Relaxed point defects in HgGa4SAs4 (Cm)

Each is one defect in a periodic cell, named by the atoms that it adds and removes. Nearby atoms may have rearranged, and its site needn't be the most stable one. Unless it was free, the lattice is the bulk crystal's, which may come from another functional.

One interstitial As atom (As21Ga20Hg5S5, charge +1), loosely relaxed in r2SCAN:
51
Lattice="-4.8431 0 8.6498 -6.6991 10.0407 -0.0243 -6.6991 -10.0407 -0.0243" pbc="T T T"
Hg -6.355 1.224 0.64
S -12.694 -1.973 1.442
S -12.61 2.017 1.433
S -6.02 -4.068 1.475
Ga -10.26 2.063 1.627
Ga -3.704 -3.962 1.686
Ga -10.386 -1.961 1.69
S -5.911 4.252 1.705
Ga -10.344 -5.938 1.79
Ga -3.483 -0.022 1.862
S -5.791 -0.596 1.965
As -9.597 4.093 2.818
As -9.641 -3.923 2.946
As -9.638 0.034 2.89
As -9.651 -7.976 2.966
As -9.598 7.979 2.982
Ga -13.911 -2.036 3.414
Ga -13.908 2.069 3.4
Ga -7.248 -3.933 3.455
Ga -7.232 4.107 3.561
Ga -7.299 -0.031 3.697
As -13.36 0.008 4.619
As -6.65 -5.955 4.685
As -13.329 -3.948 4.786
As -6.701 2.051 4.806
As -6.631 -2.034 4.871
Ga -10.887 4.149 4.87
Ga -10.907 -3.939 5.049
Ga -10.957 -0.026 4.971
Ga -4.229 2.047 5.11
Ga -10.878 8.061 5.093
As -10.394 2.079 6.052
As -10.409 -5.95 6.289
As -10.278 -1.95 6.299
As -3.597 0.037 6.337
As -10.273 6.038 6.291
Ga -8.072 -5.892 6.726
Ga -14.619 -0.028 6.718
Ga -7.942 -1.982 6.923
Ga -8.054 2.067 6.91
Ga -7.937 6.07 6.877
As -11.951 2.901 7.77
As -14.277 2.073 7.902
As -14.206 -1.958 8.146
As -7.505 -3.994 8.172
As -7.543 0.051 8.22
As -7.56 4.058 8.221
Hg -11.688 -2.243 8.409
Hg -11.718 -6.176 8.504
Hg -4.983 -0.05 8.502
Hg -11.644 5.943 8.474

One interstitial As atom (As21Ga20Hg5S5, charge +3), loosely relaxed in r2SCAN:
51
Lattice="-4.8431 0 8.6498 -6.6991 10.0407 -0.0243 -6.6991 -10.0407 -0.0243" pbc="T T T"
Hg -6.889 -6.119 -0.017
S -6 -4.081 1.545
S -12.7 2.024 1.515
S -6.18 4.115 1.564
S -12.676 -1.728 1.66
S -5.994 -0.26 1.675
Ga -3.696 4.019 1.7
Ga -10.318 -1.98 1.765
Ga -3.653 -0.016 1.79
Ga -10.395 2.059 1.832
Ga -10.394 5.968 1.813
As -9.709 -4.028 2.931
As -9.67 8.016 2.946
As -9.653 0.018 2.959
As -3.02 2.023 2.955
As -9.758 4.017 3.113
Ga -7.278 -3.994 3.494
Ga -13.986 2.009 3.461
Ga -14.015 -2.002 3.572
Ga -7.301 0.015 3.607
Ga -7.363 4.027 3.612
As -6.772 -6.019 4.774
As -13.337 -4.002 4.759
As -6.586 -2.008 4.78
As -13.312 0.015 4.756
As -6.649 2.013 4.797
Ga -10.902 -3.997 5.069
Ga -4.147 -1.912 5.104
Ga -10.873 -0.085 5.07
Ga -4.205 2.016 5.1
Ga -11.084 4.024 5.189
As -16.873 0.089 6.343
As -10.306 1.97 6.26
As -10.283 6.066 6.256
As -10.51 -6.013 6.35
As -10.211 -2.074 6.369
Ga -8.203 -6.01 6.783
Ga -7.817 -2.026 6.88
Ga -14.49 0.032 6.888
Ga -7.939 1.99 6.884
Ga -7.918 6.052 6.867
As -14.179 -1.998 8.2
As -7.509 -0.012 8.23
As -7.547 4.022 8.168
As -7.424 -4.173 8.278
As -14.161 2.174 8.262
As -12.348 4.013 8.252
Hg -4.978 0.15 8.45
Hg -11.66 -2.308 8.465
Hg -11.212 1.234 8.475
Hg -11.122 6.766 8.511

One interstitial As atom (As21Ga20Hg5S5, charge -1), loosely relaxed in r2SCAN:
51
Lattice="-4.8431 0 8.6498 -6.6991 10.0407 -0.0243 -6.6991 -10.0407 -0.0243" pbc="T T T"
S -12.669 0.019 1.525
S -6.008 3.979 1.544
S -5.982 -4.013 1.572
S -5.979 0.04 1.578
As -12.608 2.243 1.695
Ga -10.394 -5.885 1.769
Ga -3.673 -3.898 1.795
Ga -10.473 -1.817 1.781
Ga -3.653 0.124 1.801
S -12.547 -2.81 1.884
Ga -10.207 2.193 1.862
As -9.659 -7.892 2.962
As -9.626 -3.879 2.981
As -2.931 -1.897 2.965
As -9.614 0.116 3.03
As -9.583 4.202 3.044
Ga -7.249 -3.925 3.536
Ga -13.907 -1.846 3.47
Ga -7.223 0.112 3.555
Ga -7.18 4.19 3.552
Ga -13.989 2.197 3.665
As -6.613 -1.911 4.791
As -13.356 0.123 4.837
As -6.63 2.136 4.796
As -13.355 -3.872 4.851
As -13.341 4.189 4.886
Ga -10.888 -7.899 5.057
Ga -10.913 -3.92 5.083
Ga -4.165 -1.921 5.078
Ga -10.906 0.117 5.129
Ga -10.899 4.161 5.131
As -10.205 -9.937 6.204
As -10.304 -5.927 6.338
As -10.329 2.137 6.34
As -10.351 -1.934 6.353
As -10.264 6.153 6.364
Ga -8.001 -1.942 6.847
Ga -14.614 -3.919 6.934
Ga -7.991 2.163 6.856
Ga -7.965 -5.923 6.967
Ga -14.6 0.095 6.961
Hg -5.243 0.003 7.997
As -7.718 0.103 8.146
As -7.539 -3.906 8.237
As -7.52 4.111 8.24
As -14.213 -1.909 8.274
As -14.165 2.112 8.256
Hg -11.693 -6.317 8.469
Hg -11.705 6.065 8.466
Hg -11.658 -2.106 8.587
Hg -11.62 1.944 8.559

One interstitial As atom (As21Ga20Hg5S5, charge -3), loosely relaxed in r2SCAN:
51
Lattice="-4.8431 0 8.6498 -6.6991 10.0407 -0.0243 -6.6991 -10.0407 -0.0243" pbc="T T T"
Hg -6.751 -6.074 0.139
S -12.643 1.861 1.381
S -5.923 -3.863 1.457
S -5.981 0.072 1.506
S -5.95 4.11 1.491
S -12.572 -1.88 1.613
Ga -10.352 6.023 1.706
Ga -10.349 -6.014 1.766
Ga -10.267 -2.019 1.845
Ga -3.662 0.046 1.776
Ga -10.406 2.041 1.764
As -9.63 8.047 2.93
As -9.752 -8.017 3.019
As -9.641 0.039 2.996
As -9.628 4.057 2.999
As -9.606 -4.048 3.052
Ga -7.233 4.085 3.423
Ga -13.925 -1.975 3.521
Ga -7.236 0.055 3.48
As -12.826 3.776 3.467
Ga -7.276 -4.147 3.944
Ga -14.362 2.138 4.323
As -6.737 2.063 4.749
As -13.289 -3.996 4.753
As -6.584 -1.905 4.761
As -13.31 -0.025 4.831
Ga -10.855 -4.018 5.146
Ga -10.872 0.039 5.125
Ga -4.35 2.064 5.126
Ga -10.84 8.069 5.071
Ga -11.114 4.099 5.183
As -10.203 -10.006 6.25
As -13.459 5.031 6.22
As -10.188 -1.964 6.314
As -10.307 2.087 6.346
As -10.19 6.081 6.345
Ga -8.228 -6.839 6.419
As -10.477 -6.038 6.451
Ga -14.552 -3.995 6.873
Ga -7.837 -1.814 6.91
Ga -7.956 2.116 6.895
Ga -14.558 -0.097 6.962
As -7.436 0.155 8.237
As -7.326 -3.732 8.289
As -14.096 -2.071 8.277
As -14.192 1.906 8.291
As -7.44 4.064 8.251
Hg -4.842 0.069 8.427
Hg -11.519 -2.084 8.487
Hg -11.661 2.036 8.512
Hg -11.473 6.302 8.595

One interstitial As atom (As21Ga20Hg5S5, charge +2, atomic moments summing to 0.6 μB), loosely relaxed in r2SCAN:
51
Lattice="-4.8431 0 8.6498 -6.6991 10.0407 -0.0243 -6.6991 -10.0407 -0.0243" pbc="T T T"
S -5.988 -4.067 1.523
S -12.69 2.024 1.515
S -12.664 -1.78 1.61
S -5.988 -0.199 1.627
S -6.03 4.185 1.645
Ga -10.361 -6.008 1.727
Ga -10.323 -1.996 1.761
Ga -3.661 0.004 1.778
Ga -10.382 2.035 1.821
Ga -10.385 5.999 1.804
As -9.697 -8.023 2.949
As -9.654 8.038 2.945
As -9.667 -4.015 2.96
As -9.641 0.002 2.961
As -9.715 4.022 3.072
Ga -7.25 -3.99 3.48
Ga -13.982 -2.003 3.54
Ga -13.974 1.999 3.459
Ga -7.271 0.022 3.572
Ga -7.305 4.037 3.597
As -6.707 -6.02 4.744
As -13.328 -3.994 4.775
As -6.611 -2.006 4.775
As -13.328 0.009 4.757
As -6.641 2.016 4.8
Ga -10.897 -8.018 5.089
Ga -10.889 -4.003 5.087
Ga -4.174 -1.939 5.078
Ga -10.881 -0.063 5.061
Ga -11.017 4.002 5.192
As -10.259 6.069 6.25
As -10.248 -10 6.341
As -10.303 1.949 6.301
As -10.393 -6.015 6.366
As -10.246 -2.045 6.355
Ga -8.059 -6.016 6.787
Ga -14.589 -0.011 6.847
Ga -7.869 -1.997 6.864
Ga -7.943 2.003 6.892
Ga -7.909 6.039 6.884
As -14.192 -2.006 8.195
As -7.511 0.004 8.224
As -14.203 2.027 8.241
As -7.53 4.019 8.2
As -7.436 -4.055 8.275
Hg -11.523 1.278 8.431
Hg -11.666 -2.265 8.474
Hg -4.978 0.099 8.486
As -12.481 4.019 8.481
Hg -11.304 6.68 8.47
Hg -11.705 -6.126 8.589

One interstitial As atom (As21Ga20Hg5S5, charge -2, atomic moments summing to 0.6 μB), loosely relaxed in r2SCAN:
51
Lattice="-4.8431 0 8.6498 -6.6991 10.0407 -0.0243 -6.6991 -10.0407 -0.0243" pbc="T T T"
Hg -6.745 -6.051 0.144
S -12.627 1.915 1.441
S -5.911 -3.881 1.482
S -5.994 0.068 1.485
S -5.949 4.11 1.492
S -12.58 -1.862 1.596
Ga -10.333 6.019 1.678
Ga -10.342 -6.015 1.764
Ga -10.274 -2.016 1.846
Ga -3.677 0.033 1.758
Ga -10.38 2.028 1.769
As -9.627 8.045 2.914
As -9.606 -4.048 3.047
As -9.636 0.03 3
As -3.086 2.004 3.044
As -9.619 4.058 2.972
Ga -7.223 4.083 3.433
Ga -13.925 -1.988 3.503
Ga -7.231 0.064 3.464
As -6.227 -6.275 3.578
Ga -7.293 -4.092 3.941
Ga -14.403 2.053 4.295
As -13.282 -3.996 4.748
As -6.741 2.062 4.746
As -6.572 -1.882 4.755
As -13.321 -0.06 4.848
Ga -10.848 -4.021 5.142
Ga -10.875 0.035 5.124
Ga -4.362 2.033 5.138
Ga -10.83 8.072 5.062
Ga -11.078 4.106 5.155
As -13.467 5.03 6.238
As -10.189 -1.971 6.321
As -16.913 0.022 6.258
As -10.322 2.092 6.337
As -10.173 6.078 6.317
Ga -8.229 -6.821 6.441
As -10.482 -6.057 6.439
Ga -14.539 -3.996 6.866
Ga -7.833 -1.789 6.892
Ga -7.97 2.135 6.884
Ga -14.571 -0.124 6.977
As -7.451 0.178 8.225
As -7.43 4.066 8.249
As -7.252 -3.676 8.282
As -14.097 -2.084 8.289
As -14.194 1.889 8.279
Hg -11.522 -2.084 8.495
Hg -4.869 0.094 8.461
Hg -11.665 2.053 8.511
Hg -11.397 6.282 8.59

One interstitial Hg atom (As20Ga20Hg6S5, charge +2), loosely relaxed in r2SCAN:
51
Lattice="-4.8431 0 8.6498 -6.6991 10.0407 -0.0243 -6.6991 -10.0407 -0.0243" pbc="T T T"
Hg -7.472 8.979 0.414
S -5.954 -3.915 1.52
S -6.006 0.017 1.529
S -5.96 3.964 1.519
Ga -10.349 -5.938 1.704
S -12.589 -2.3 1.695
Ga -10.251 -1.93 1.726
S -12.551 2.375 1.656
Ga -3.642 -3.95 1.787
Ga -3.715 0.032 1.78
Ga -10.192 2.111 1.777
As -9.62 -7.965 2.851
As -9.622 -3.963 2.939
As -9.611 0.064 2.955
As -9.578 4.108 2.977
As -9.66 8.093 3.024
Ga -7.215 -3.994 3.484
Ga -7.216 0.048 3.507
Ga -13.966 2.052 3.529
Ga -7.191 4.085 3.496
Ga -13.937 -2.003 3.621
As -13.24 0.056 4.721
As -6.572 2.061 4.736
As -13.305 -4.011 4.804
As -6.655 -1.98 4.763
As -13.278 4.057 4.752
Ga -10.839 -7.92 4.952
Ga -10.871 -3.956 5.052
Ga -10.811 0.056 5.083
Ga -10.831 4.035 5.086
Ga -4.26 -2.036 5.166
As -10.162 -9.961 6.124
As -10.207 -5.966 6.265
As -10.327 -1.982 6.316
As -10.187 2.035 6.341
As -10.257 6.03 6.35
Ga -7.994 -2.038 6.813
Ga -14.509 0.062 6.809
Ga -7.808 2.124 6.843
Ga -7.868 -5.97 6.875
Ga -14.608 -3.973 6.871
As -14.183 -1.944 8.15
As -7.647 0.005 8.134
As -7.477 -3.969 8.225
As -14.128 2.061 8.169
As -7.441 4.091 8.212
Hg -10.737 -8.916 8.271
Hg -11.606 -5.774 8.416
Hg -11.648 -2.027 8.522
Hg -11.582 1.902 8.484
Hg -11.645 5.72 8.464

One interstitial Hg atom (As20Ga20Hg6S5, charge +1, atomic moments summing to 0.6 μB), loosely relaxed in r2SCAN:
51
Lattice="-4.8431 0 8.6498 -6.6991 10.0407 -0.0243 -6.6991 -10.0407 -0.0243" pbc="T T T"
S -5.941 0.027 1.525
S -5.942 3.961 1.528
S -5.9 -3.815 1.625
S -12.599 -2.198 1.607
Ga -10.326 -6.008 1.748
S -12.572 2.218 1.684
Ga -10.277 -1.995 1.756
Ga -3.622 0.001 1.784
Ga -10.292 2.024 1.783
Ga -10.271 6.023 1.759
As -9.596 -8.021 2.949
As -9.602 -4.014 2.958
As -9.617 0.007 2.972
As -9.592 4.026 2.981
As -9.595 8.037 2.956
Ga -13.907 -1.98 3.54
Ga -7.208 0.005 3.484
Ga -13.9 2.029 3.544
Ga -7.196 4.047 3.495
Ga -7.212 -4.026 3.561
As -6.589 2.018 4.734
As -13.3 -4.008 4.761
As -6.615 -1.997 4.773
As -13.281 0.021 4.786
As -13.284 4.023 4.807
Ga -10.882 7.996 5.037
Ga -10.857 -8.029 5.062
Ga -10.869 -3.98 5.053
Ga -10.833 0.025 5.108
Ga -10.832 4.011 5.103
As -10.238 -5.97 6.314
As -10.261 -2.008 6.321
As -10.27 6.028 6.33
As -10.253 9.976 6.31
As -10.194 2.014 6.359
Ga -7.923 -2.043 6.858
Ga -14.595 0.014 6.879
Ga -7.811 2.019 6.875
Ga -14.585 4.027 6.889
Ga -7.926 6.07 6.859
Hg -11.708 -8.122 7.956
As -7.449 -4.018 8.22
As -14.162 -1.991 8.191
As -7.488 -0.062 8.204
As -14.173 2.013 8.207
As -7.467 4.085 8.206
Hg -11.703 9.202 8.446
Hg -11.647 -5.332 8.496
Hg -11.618 -1.92 8.494
Hg -11.63 1.91 8.479
Hg -11.615 5.767 8.503

One interstitial Ga atom (As20Ga21Hg5S5, charge +3), loosely relaxed in r2SCAN:
51
Lattice="-4.8431 0 8.6498 -6.6991 10.0407 -0.0243 -6.6991 -10.0407 -0.0243" pbc="T T T"
S -5.97 -3.991 1.5
S -12.656 -2.088 1.489
S -5.981 -0.042 1.525
S -12.558 1.995 1.502
S -5.985 3.996 1.503
Ga -10.361 -5.986 1.713
Ga -10.34 -2.002 1.731
Ga -3.65 -0.02 1.728
Ga -10.351 6.046 1.733
Ga -10.203 2.024 1.851
As -9.646 -8.025 2.864
As -9.655 -4.016 2.964
As -9.609 -0.027 2.971
As -9.604 4.074 2.968
As -9.653 8.056 2.972
Ga -13.934 -2.001 3.445
Ga -7.24 -3.993 3.465
Ga -7.213 0.01 3.502
Ga -13.976 2.023 3.483
Ga -7.203 4.042 3.492
As -13.327 -3.994 4.725
As -6.631 -2.003 4.749
As -13.284 0.004 4.674
As -13.291 4.04 4.677
As -6.631 2.022 4.752
Ga -4.195 2.017 4.976
Ga -10.924 -3.909 5.07
Ga -10.865 -0.004 5.075
Ga -10.869 4.064 5.067
Ga -10.933 7.958 5.075
As -10.237 -9.996 6.326
As -10.227 -6.034 6.271
As -10.275 2.032 6.274
As -10.264 -1.983 6.352
As -10.264 6.027 6.357
Ga -7.819 -5.938 6.817
Ga -7.91 -2.021 6.843
Ga -14.509 -0.053 6.792
Ga -7.905 6.064 6.842
Ga -7.893 2.026 6.859
Ga -9.909 -8.024 7.884
As -14.138 2.022 8.143
As -7.472 -3.984 8.213
As -14.17 -2.013 8.183
As -7.505 -0.002 8.15
As -7.519 4.047 8.162
Hg -11.646 -2.078 8.497
Hg -11.648 5.88 8.504
Hg -11.73 -5.873 8.576
Hg -11.295 1.893 8.573
Hg -11.746 9.698 8.59

One interstitial Ga atom (As20Ga21Hg5S5, charge +1), loosely relaxed in r2SCAN:
51
Lattice="-4.8431 0 8.6498 -6.6991 10.0407 -0.0243 -6.6991 -10.0407 -0.0243" pbc="T T T"
S -5.979 -4.063 1.527
S -12.679 2.022 1.505
S -5.993 4.091 1.532
S -12.64 -1.803 1.604
S -5.95 -0.185 1.606
Ga -10.309 -2.009 1.754
Ga -3.63 0.016 1.776
Ga -10.361 2.013 1.766
Ga -3.695 4.031 1.753
Ga -10.363 6.044 1.754
As -9.673 -8.008 2.952
As -9.657 -4.027 2.958
As -9.629 0.002 2.952
As -9.649 4.03 2.963
As -9.644 8.042 2.959
Ga -7.246 -3.993 3.489
Ga -13.952 -1.995 3.535
Ga -7.241 0.018 3.549
Ga -13.958 2.017 3.46
Ga -7.229 4.034 3.489
As -13.319 -4.016 4.749
As -13.344 4.025 4.728
As -6.633 -2.005 4.781
As -13.347 0.023 4.76
As -6.623 2.033 4.771
Ga -10.905 -0.034 5.044
Ga -10.884 -8.01 5.093
Ga -10.882 -4.016 5.086
Ga -4.195 -1.975 5.087
Ga -10.898 4.023 5.084
As -10.297 -2.017 6.324
As -3.581 0.012 6.342
As -10.283 1.951 6.312
As -10.27 6.077 6.33
As -10.288 -6.015 6.359
Ga -7.931 -6.015 6.873
Ga -7.947 -1.971 6.865
Ga -14.641 -0.013 6.858
Ga -7.921 2.024 6.879
Ga -7.907 6.028 6.875
Ga -11.942 3.991 7.776
As -7.485 -3.962 8.217
As -14.192 -2.014 8.182
As -7.503 0.021 8.21
As -14.203 1.972 8.196
As -7.502 4.024 8.208
Hg -11.666 -6.129 8.527
Hg -11.662 -2.263 8.481
Hg -4.963 0.068 8.492
Hg -11.664 1.315 8.474
Hg -11.621 6.624 8.546

One interstitial Ga atom (As20Ga21Hg5S5, charge +2, atomic moments summing to 0.6 μB), loosely relaxed in r2SCAN:
51
Lattice="-4.8431 0 8.6498 -6.6991 10.0407 -0.0243 -6.6991 -10.0407 -0.0243" pbc="T T T"
S -5.963 -3.984 1.514
S -12.658 -2.071 1.494
S -5.97 -0.035 1.52
S -5.975 4 1.508
S -12.609 2.021 1.551
Ga -10.358 -5.999 1.724
Ga -10.341 -1.994 1.724
Ga -3.65 -0.002 1.742
Ga -10.34 6.036 1.714
Ga -10.251 2.029 1.838
As -9.638 -8.023 2.905
As -9.643 -4.006 2.939
As -9.639 8.04 2.931
As -9.617 -0.019 2.966
As -9.614 4.068 2.97
Ga -7.235 -3.994 3.478
Ga -13.932 -1.998 3.452
Ga -7.211 0.007 3.492
Ga -13.953 2.022 3.511
Ga -7.207 4.042 3.489
As -13.32 -3.995 4.727
As -13.294 -0.001 4.707
As -6.622 2.021 4.744
As -13.295 4.042 4.706
As -6.62 -2.003 4.751
Ga -10.9 -3.922 5.041
Ga -4.195 2.018 5.018
Ga -10.901 7.956 5.031
Ga -10.866 0.004 5.077
Ga -10.869 4.05 5.079
As -10.247 -5.987 6.276
As -10.26 -1.988 6.333
As -3.555 -0.023 6.315
As -10.253 2.024 6.282
As -10.264 6.024 6.342
Ga -7.839 -5.958 6.836
Ga -7.908 -2.008 6.848
Ga -14.532 -0.037 6.818
Ga -7.909 6.053 6.849
Ga -7.888 2.025 6.852
Ga -9.928 -8.049 7.892
As -7.46 -3.99 8.196
As -14.165 -2.014 8.183
As -7.505 0.006 8.167
As -14.087 2.024 8.178
As -7.518 4.037 8.174
Hg -11.717 -5.845 8.535
Hg -11.632 -2.077 8.492
Hg -5.027 -0.358 8.536
Hg -11.402 1.901 8.546
Hg -11.631 5.889 8.506

S in place of one As atom (As19Ga20Hg5S6, charge +1), loosely relaxed in r2SCAN:
50
Lattice="-4.8431 0 8.6498 -6.6991 10.0407 -0.0243 -6.6991 -10.0407 -0.0243" pbc="T T T"
S -6.001 -4.02 1.544
S -12.716 -2.026 1.525
S -5.956 -0.009 1.505
S -12.709 1.993 1.507
S -5.998 3.999 1.539
Ga -10.373 -1.991 1.749
Ga -10.38 -5.999 1.75
Ga -3.683 -4.017 1.778
Ga -3.648 0.014 1.769
Ga -10.372 2.019 1.753
As -9.652 -8.015 2.945
As -9.654 8.038 2.946
As -9.667 -3.999 2.972
As -9.658 0.012 2.966
As -9.662 4.023 2.975
Ga -7.248 -4.003 3.522
Ga -13.947 -1.992 3.509
Ga -7.227 0.017 3.487
Ga -13.941 2.027 3.495
Ga -7.243 4.04 3.519
As -13.309 -3.999 4.765
As -6.629 -1.978 4.79
As -13.331 0.017 4.762
As -6.631 2.008 4.785
As -13.314 4.028 4.761
Ga -10.896 -7.995 5.082
Ga -10.864 -3.986 5.12
Ga -10.884 0.015 5.106
Ga -10.871 4.02 5.116
Ga -10.893 8.027 5.086
As -10.262 -6.009 6.341
As -3.58 0.014 6.312
As -10.265 6.028 6.344
As -10.272 -1.972 6.382
As -10.28 1.997 6.374
Ga -7.908 -5.992 6.885
Ga -7.919 -1.991 6.902
Ga -14.616 0.019 6.877
Ga -7.927 2.023 6.898
Ga -7.909 6.023 6.885
As -7.47 -3.985 8.24
As -14.197 -2.004 8.195
S -7.468 0.015 8.222
As -14.198 2.034 8.2
As -7.467 4.012 8.238
Hg -11.618 -6.104 8.519
Hg -11.663 -2.118 8.542
Hg -18.124 -0.102 8.517
Hg -11.666 1.919 8.541
Hg -11.622 5.911 8.522

S in place of one Ga atom (As20Ga19Hg5S6, charge +3), relaxed in r2SCAN:
50
Lattice="-4.8431 0 8.6498 -6.6991 10.0407 -0.0243 -6.6991 -10.0407 -0.0243" pbc="T T T"
Hg -0.128 -0.096 0.017
S -6.003 -4.02 1.505
S -12.715 -2.006 1.547
S -6.001 -0.024 1.539
S -12.722 1.974 1.541
S -5.993 3.981 1.501
Ga -10.38 -5.995 1.728
Ga -3.691 -4.025 1.755
Ga -10.425 -1.954 1.816
Ga -3.665 0.006 1.753
Ga -10.43 1.969 1.799
As -9.686 -8.015 2.937
As -9.635 -3.995 2.935
As -9.641 4.002 2.92
As -9.691 8.032 2.946
As -9.673 0.012 3.014
Ga -7.32 -7.905 3.505
Ga -7.214 -3.955 3.486
Ga -7.229 0.021 3.527
Ga -7.216 4.004 3.479
Ga -7.315 7.969 3.514
As -13.31 -4.031 4.729
As -13.334 0.033 4.702
As -13.311 4.072 4.735
As -6.595 -1.967 4.796
As -6.597 2.008 4.79
Ga -10.846 -7.952 5.079
Ga -10.877 -3.98 5.08
Ga -10.878 4.015 5.069
Ga -10.848 7.999 5.096
Ga -10.853 0.017 5.19
As -10.255 2.045 6.349
As -10.282 6.007 6.342
As -10.286 -5.986 6.353
As -10.264 -2.015 6.36
As -16.976 0.024 6.394
Ga -7.937 -5.98 6.815
Ga -7.933 6.006 6.811
Ga -7.897 -2.021 6.881
S -14.63 0.012 6.867
Ga -7.889 2.045 6.881
As -7.461 -4.033 8.23
As -14.173 -2.02 8.222
As -7.473 0.012 8.194
As -14.159 2.013 8.195
As -7.463 4.059 8.226
Hg -11.634 -6.102 8.549
Hg -11.58 -2.061 8.544
Hg -11.545 1.862 8.535
Hg -11.625 5.898 8.539

S in place of one Ga atom (As20Ga19Hg5S6, charge +1), relaxed in r2SCAN:
50
Lattice="-4.8431 0 8.6498 -6.6991 10.0407 -0.0243 -6.6991 -10.0407 -0.0243" pbc="T T T"
Hg -0.168 -0.076 0.051
S -6.003 -3.994 1.522
S -12.682 -2.077 1.456
S -5.991 -0.018 1.525
S -12.695 2.062 1.451
S -5.998 3.972 1.514
Ga -10.381 -6.012 1.747
Ga -3.685 -4.012 1.771
Ga -10.396 -1.988 1.817
Ga -3.675 0.012 1.776
Ga -10.419 2.028 1.837
As -9.648 8.04 2.949
As -9.65 -8.025 2.957
As -9.638 -4.009 2.969
As -9.634 0.016 2.977
As -9.649 4.034 2.988
Ga -13.927 -2.007 3.418
Ga -13.926 2.016 3.427
Ga -7.208 -3.99 3.516
Ga -7.215 0.016 3.506
Ga -7.214 4.016 3.505
As -13.256 -0.004 4.57
As -13.316 -3.997 4.721
As -13.32 4.008 4.729
As -6.581 -1.972 4.796
As -6.589 2.001 4.79
Ga -10.83 -7.999 5.106
Ga -10.882 -3.992 5.091
Ga -10.88 0.008 5.077
Ga -10.89 4.018 5.109
Ga -10.817 8.026 5.107
As -10.275 -5.996 6.342
As -10.26 -1.994 6.327
As -10.271 2 6.332
As -10.289 6.012 6.35
As -17.012 0.012 6.45
Ga -7.924 -5.997 6.842
Ga -7.936 6.022 6.826
Ga -7.902 -2.013 6.887
Ga -7.91 2.031 6.882
S -14.692 0.046 7.018
As -7.472 -4.028 8.227
As -7.51 0.008 8.215
As -7.491 4.051 8.219
As -14.215 -2.041 8.262
As -14.214 2.082 8.299
Hg -11.651 -6.046 8.505
Hg -11.628 -2.049 8.486
Hg -11.633 1.847 8.493
Hg -11.637 5.904 8.533

S in place of one Ga atom (As20Ga19Hg5S6, charge +2, atomic moments summing to 0.6 μB), loosely relaxed in r2SCAN:
50
Lattice="-4.8431 0 8.6498 -6.6991 10.0407 -0.0243 -6.6991 -10.0407 -0.0243" pbc="T T T"
Hg -0.171 -0.082 0.054
S -6.007 -3.994 1.511
S -12.699 -2.055 1.485
S -5.995 -0.02 1.536
S -12.709 2.031 1.48
S -5.999 3.963 1.507
Ga -10.384 -6.004 1.741
Ga -3.69 -4.016 1.766
Ga -10.416 -1.973 1.823
Ga -3.672 0.011 1.773
Ga -10.43 1.995 1.823
As -9.665 -8.019 2.953
As -9.635 -4.001 2.953
As -9.638 0.012 2.987
As -9.645 4.016 2.953
As -9.666 8.036 2.952
Ga -13.963 -2.045 3.44
Ga -7.265 -7.961 3.467
Ga -7.208 -3.969 3.504
Ga -7.214 0.018 3.52
Ga -7.214 4.005 3.493
As -13.23 0.013 4.542
As -13.313 -4.015 4.722
As -13.316 4.041 4.731
As -6.58 -1.968 4.804
As -6.593 2.003 4.799
Ga -10.838 -7.982 5.099
Ga -10.88 -3.985 5.081
Ga -10.842 0.013 5.118
Ga -10.885 4.017 5.087
Ga -10.822 8.018 5.11
As -10.284 -5.99 6.342
As -10.257 -2.004 6.338
As -10.261 2.022 6.338
As -10.288 6.008 6.347
As -17.003 0.02 6.457
Ga -7.936 -5.997 6.822
Ga -7.937 6.028 6.813
Ga -7.896 -2.022 6.891
Ga -7.901 2.045 6.891
S -14.697 0.026 7.004
As -7.468 -4.044 8.232
As -7.506 0.011 8.212
As -7.476 4.07 8.226
As -14.206 -2.008 8.252
As -14.207 2.02 8.251
Hg -11.641 -6.058 8.523
Hg -11.605 -2.04 8.506
Hg -11.599 1.839 8.502
Hg -11.631 5.885 8.534

As in place of one S atom (As21Ga20Hg5S4, charge -1), loosely relaxed in r2SCAN:
50
Lattice="-4.8431 0 8.6498 -6.6991 10.0407 -0.0243 -6.6991 -10.0407 -0.0243" pbc="T T T"
Hg -6.755 -1.964 -0.025
S -5.988 -4.075 1.535
S -12.687 -2.014 1.503
As -6.009 -0.046 1.501
S -12.686 1.996 1.502
S -5.979 4.056 1.546
Ga -10.357 -1.985 1.727
Ga -10.356 2.016 1.722
Ga -10.361 -6.001 1.758
Ga -3.641 0.018 1.767
Ga -10.371 6.034 1.754
As -9.632 -8.013 2.969
As -9.653 -3.993 2.965
As -9.689 0.014 2.98
As -9.653 4.023 2.96
As -9.639 8.041 2.966
Ga -7.231 -3.992 3.505
Ga -13.932 -2 3.486
Ga -7.271 0.023 3.523
Ga -13.926 2.041 3.487
Ga -7.233 4.033 3.51
As -13.32 -4.003 4.759
As -6.642 -1.991 4.8
As -13.328 0.017 4.75
As -6.642 2.028 4.803
As -13.319 4.042 4.759
Ga -10.89 -8.018 5.093
Ga -10.88 -3.99 5.102
Ga -10.894 0.015 5.115
Ga -10.878 4.023 5.094
Ga -10.891 8.05 5.094
As -10.256 -10.03 6.329
As -10.28 -6.012 6.335
As -10.274 6.032 6.333
As -10.304 -2.004 6.365
As -10.305 2.03 6.356
Ga -7.925 -6.008 6.889
Ga -7.94 -1.994 6.899
Ga -14.604 0.021 6.868
Ga -7.944 2.03 6.899
Ga -7.919 6.048 6.892
As -7.493 -4.003 8.224
As -14.16 -2 8.18
As -7.46 0.017 8.213
As -14.154 2.038 8.176
As -7.493 4.033 8.224
Hg -11.645 -6.122 8.515
Hg -4.921 -0.102 8.523
Hg -11.643 5.926 8.514
Hg -11.604 1.809 8.596
